Relaxed structures: In0.625Al0.25Ga0.125As/InAs0.4375P0.5625 on InAs0.4375P0.5625(001)

Each layer is strained to the substrate's lattice, and an alloy is one quasirandom cell.

Bulk In0.625Al0.25Ga0.125As, strained in its (001) plane (4 Al, 16 As, 2 Ga and 10 In atoms), relaxed in r2SCAN+rVV10:
32
Lattice="8.4471 0 0 0 8.4471 0 0 0 11.742" pbc="T T T"
Ga 4.26 4.261 0.786
Al 8.414 4.26 0.782
In 4.263 8.411 0.784
In 8.408 8.41 0.783
As 2.112 4.332 2.095
As 6.34 4.228 2.21
As 2.112 8.346 2.257
As 6.336 0.004 2.378
Al 6.333 2.145 3.625
In 2.113 2.152 3.619
Ga 2.114 6.303 3.6
Al 6.334 6.308 3.613
As 4.225 6.325 4.935
As 8.446 6.323 4.932
As 4.333 2.117 5.047
As 8.336 2.117 5.046
In 4.26 4.259 6.544
In 8.41 4.258 6.542
In 4.258 8.407 6.558
In 8.41 8.407 6.557
As 2.111 4.222 8.018
As 2.111 0.001 8.076
As 6.336 4.333 8.135
As 6.333 8.337 8.192
In 2.111 2.146 9.596
In 6.337 2.144 9.599
In 2.11 6.302 9.593
Al 6.336 6.3 9.594
As 4.331 6.237 11.033
As 8.337 6.233 11.036
As 0.002 2.211 11.154
As 4.223 2.21 11.151

A superlattice of the two layers (7 Al, 33 As, 4 Ga, 37 In and 15 P atoms), relaxed in r2SCAN:
96
Lattice="8.4471 0 0 0 8.4471 0 0 0 35.5297" pbc="T T T"
Ga 4.251 4.248 0.732
In 4.243 8.434 0.708
In 8.426 8.394 0.735
Al 8.42 4.284 0.751
As 2.115 4.316 2.072
As 6.332 4.233 2.165
As 2.118 8.359 2.229
As 6.326 0.003 2.307
Al 6.332 2.142 3.584
In 2.111 2.152 3.614
Ga 2.122 6.303 3.569
Al 6.325 6.315 3.575
As 4.228 6.327 4.923
As 8.443 6.326 4.906
As 4.342 2.117 5.033
As 8.325 2.116 5.031
In 4.264 4.258 6.542
In 8.406 4.262 6.535
In 4.261 8.408 6.557
In 8.407 8.404 6.551
As 2.109 4.223 8.024
As 2.109 0.003 8.08
As 6.337 4.335 8.147
As 6.335 8.337 8.201
In 2.111 2.144 9.617
In 6.338 2.143 9.622
In 2.11 6.306 9.61
Al 6.337 6.302 9.615
As 4.332 6.243 11.063
As 8.337 6.237 11.066
As 0.003 2.206 11.188
As 4.223 2.204 11.185
Ga 4.26 4.263 12.563
Al 8.415 4.261 12.558
In 4.269 8.407 12.584
In 8.404 8.408 12.58
As 2.11 4.337 13.879
As 6.343 4.229 13.994
As 2.111 8.337 14.062
As 6.338 0.002 14.201
In 2.114 2.158 15.408
Al 6.334 2.164 15.441
Ga 2.109 6.291 15.42
Al 6.34 6.289 15.433
As 4.227 6.295 16.76
As 8.446 6.294 16.779
As 4.32 2.147 16.856
As 8.352 2.148 16.856
In 4.275 8.414 18.33
In 8.396 8.426 18.345
In 8.44 4.242 18.437
In 4.234 4.254 18.422
As 2.119 8.438 19.846
P 2.12 4.234 19.884
P 6.33 4.248 19.893
P 6.328 8.42 19.86
In 6.301 2.105 21.301
In 2.152 2.145 21.365
In 2.113 6.304 21.401
In 6.333 6.34 21.366
P 4.25 2.116 22.837
P 4.239 6.332 22.845
P 8.431 6.331 22.845
As 8.427 2.114 22.853
In 4.265 0 24.3
In 4.271 4.223 24.311
In 8.399 4.272 24.364
In 8.405 8.397 24.354
As 2.128 8.431 25.838
P 6.318 8.43 25.838
As 2.128 4.239 25.851
P 6.318 4.24 25.85
In 6.331 2.11 27.287
In 6.288 6.337 27.338
In 2.113 2.103 27.379
In 2.162 6.344 27.428
As 4.25 2.103 28.896
As 8.418 2.103 28.893
P 4.253 6.343 28.897
As 8.422 6.344 28.895
In 8.438 4.222 30.442
In 4.234 4.268 30.393
In 4.274 8.401 30.422
In 8.394 0 30.473
P 2.128 4.238 31.864
P 6.32 4.228 31.875
As 2.128 8.434 31.964
P 6.316 8.439 31.978
In 2.165 2.199 33.405
In 6.283 2.157 33.38
In 2.114 6.247 33.447
In 6.33 6.285 33.392
P 4.23 2.231 34.923
As 8.441 2.226 34.903
P 4.245 6.222 34.887
P 8.422 6.219 34.883
